Relaxed surfaces of NaMg6AlGe3O14FH (P-1)

Miller indices refer to the conventional cell with roughly a = 5.3 Å, b = 9.1 Å, c = 12.4 Å, alpha = 89.8°, beta = 82.0°, gamma = 90.1°. A slab's termination, or an adsorbate's site, needn't be the most stable one. Unless it was free, the lattice is the bulk crystal's, which may come from another functional.

A (130) slab (8 Al, 8 F, 24 Ge, 8 H, 48 Mg, 8 Na and 112 O atoms), relaxed in r2SCAN with the first 82 atoms held:
216
Lattice="12.4431 0 0 2.1969 18.1063 0 0 0 26.0053" pbc="T T F"
Mg 5.616 0.834 10.93
Mg 6.009 3.856 10.893
Mg 6.402 6.873 10.879
Mg 6.772 9.897 10.873
Mg 7.093 12.934 10.869
O 3.661 13.338 10.865
Mg 7.446 15.904 10.884
O 2.258 1.468 11.238
O 2.902 7.045 11.23
O 3.316 10.541 11.228
O 4.044 16.154 11.234
O 7.088 2.198 11.674
O 7.445 5.216 11.675
O 7.813 8.227 11.699
O 8.17 11.244 11.699
O 8.544 14.277 11.691
O 8.91 17.272 11.682
O 11.941 2.901 12.146
O 12.356 6.397 12.143
O 12.999 11.975 12.135
O 13.41 15.395 12.14
Mg 9.641 12.609 12.444
O 11.597 0.104 12.508
Mg 8.164 0.509 12.505
Mg 8.486 3.546 12.5
Mg 8.856 6.57 12.495
Mg 9.249 9.587 12.481
Mg 10.009 15.645 12.49
O 12.71 9.174 12.557
O 4.675 0.952 12.723
O 5.104 3.97 12.695
O 5.396 7.01 12.673
O 5.763 10.018 12.691
F 6.274 13.01 12.72
O 6.49 16.031 12.747
Al 2.957 1.173 12.845
H 4.155 4.045 12.822
Ge 3.67 7.162 12.827
Ge 4.043 10.217 12.789
Na 2.359 13.521 12.84
Ge 4.761 16.301 12.811
Ge 11.212 1.648 13.194
Na 1.172 4.428 13.166
Ge 11.931 7.732 13.216
Ge 12.304 10.788 13.178
H 11.818 13.905 13.183
Al 13.016 16.777 13.161
O 9.483 1.919 13.258
F 9.7 4.939 13.285
O 10.211 7.931 13.314
O 10.577 10.94 13.332
O 10.87 13.979 13.311
O 11.299 16.998 13.282
O 3.263 8.775 13.448
Mg 5.965 2.304 13.516
Mg 6.724 8.363 13.525
Mg 7.118 11.38 13.51
Mg 7.488 14.404 13.505
Mg 7.809 17.441 13.5
O 4.377 17.845 13.497
Mg 6.332 5.341 13.561
O 2.563 2.554 13.866
O 2.974 5.975 13.87
O 3.618 11.552 13.862
O 4.032 15.048 13.86
O 7.063 0.677 14.323
O 7.429 3.673 14.314
O 7.804 6.705 14.306
O 8.161 9.723 14.306
O 8.529 12.734 14.331
O 8.886 15.751 14.331
O 11.929 1.796 14.771
O 12.657 7.408 14.777
O 13.072 10.904 14.775
O 13.715 16.482 14.767
Mg 8.528 2.046 15.121
O 12.313 4.611 15.14
Mg 8.88 5.016 15.136
Mg 9.202 8.053 15.132
Mg 9.572 11.077 15.127
Mg 9.965 14.094 15.112
Mg 10.357 17.116 15.076
H 5.929 13.104 6.413
O 6.507 12.985 7.163
Ge 2.989 1.342 7.293
F 5.285 3.973 7.31
O 6.553 16.098 7.349
O 4.696 1.029 7.353
O 5.375 6.974 7.369
O 5.739 9.992 7.407
O 3.088 8.841 7.48
O 4.254 17.945 7.51
Ge 3.773 7.309 7.742
Al 4.119 10.229 7.723
Mg 7.816 17.449 8.15
Na 1.877 14.648 8.238
Ge 5.127 16.567 8.168
Mg 5.816 2.403 8.319
Mg 6.225 5.326 8.302
Mg 6.657 8.43 8.258
Mg 6.927 11.418 8.265
Mg 7.265 14.387 8.306
O 2.362 2.482 8.477
O 2.753 6.209 8.559
O 3.412 11.514 8.576
O 4.006 15.344 8.625
O 6.758 0.686 9.123
O 7.532 6.731 9.083
O 7.904 9.749 9.119
O 8.62 15.841 9.124
O 7.172 3.714 9.157
O 8.251 12.769 9.158
O 13.389 16.359 9.344
O 11.508 1.853 9.431
O 12.245 7.536 9.487
O 12.489 10.732 9.601
O 6.068 17.398 9.661
Mg 8.191 2.084 9.942
Mg 8.961 8.104 9.917
Mg 9.29 11.155 9.926
O 13.029 13.668 9.862
Mg 10.003 17.119 9.934
O 4.694 2.454 10.042
O 11.973 4.67 9.951
Mg 8.552 5.072 9.959
O 5.055 5.519 10.013
F 5.521 8.476 9.954
Mg 9.626 14.113 9.961
Ge 2.942 2.615 10.142
O 5.78 11.517 10.072
O 6.19 14.546 10.064
Ge 3.327 5.703 10.183
Ge 4.046 11.789 10.196
H 5.384 17.798 10.235
Na 1.26 9.022 10.27
Al 4.472 14.774 10.262
Na 14.522 18.065 10.27
H 11.104 9.543 10.356
Ge 11.266 3.143 10.484
Ge 11.639 6.314 10.467
Al 12.295 12.195 10.474
Ge 12.734 15.295 10.497
O 10.173 9.49 10.648
O 10.953 15.511 10.628
F 8.975 0.42 10.655
O 9.497 3.439 10.664
O 2.545 4.248 10.723
O 9.854 6.439 10.654
O 10.568 12.507 10.65
O 13.429 13.701 15.283
O 6.477 14.511 15.341
O 5.021 2.438 15.377
O 5.405 5.443 15.355
O 5.801 8.46 15.357
O 6.119 11.511 15.351
F 6.999 17.53 15.35
Ge 3.24 2.654 15.508
Al 3.678 5.754 15.531
Ge 4.335 11.635 15.539
Ge 4.708 14.807 15.521
H 4.869 8.406 15.65
Al 11.501 3.176 15.744
Na 2.27 8.927 15.735
Na 3.648 17.991 15.735
H 10.59 0.152 15.77
Ge 11.928 6.16 15.81
Ge 12.647 12.246 15.822
O 9.784 3.403 15.941
O 10.193 6.433 15.933
Ge 13.031 15.335 15.864
Mg 6.347 3.837 16.044
O 10.918 12.431 15.992
Mg 7.422 12.878 16.046
O 11.279 15.496 15.963
Mg 5.97 0.831 16.071
O 2.945 4.282 16.143
Mg 6.683 6.795 16.079
F 10.452 9.473 16.051
Mg 7.012 9.845 16.088
O 4 13.28 16.054
Mg 7.783 15.866 16.063
O 9.906 0.551 16.344
O 3.485 7.217 16.404
O 3.728 10.414 16.518
O 4.465 16.096 16.574
O 2.584 1.591 16.662
O 7.722 5.18 16.847
O 8.801 14.236 16.848
O 7.354 2.109 16.882
O 8.069 8.2 16.887
O 8.441 11.219 16.922
O 9.215 17.263 16.882
O 11.968 2.606 17.381
O 12.561 6.435 17.429
O 13.221 11.74 17.447
O 13.612 15.468 17.528
Mg 8.709 3.563 17.699
Mg 9.047 6.531 17.74
Mg 9.316 9.519 17.747
Mg 9.748 12.624 17.703
Mg 10.158 15.546 17.686
Ge 10.846 1.382 17.837
Na 1.653 3.302 17.767
Mg 8.158 0.501 17.855
Al 11.854 7.72 18.282
Ge 12.2 10.641 18.264
O 11.719 0.005 18.495
O 12.885 9.108 18.525
O 10.234 7.957 18.599
O 10.598 10.976 18.636
O 9.421 1.851 18.656
F 10.688 13.976 18.695
Ge 12.985 16.608 18.712
O 11.278 16.921 18.653
O 9.467 4.965 18.843
H 10.045 4.845 19.592
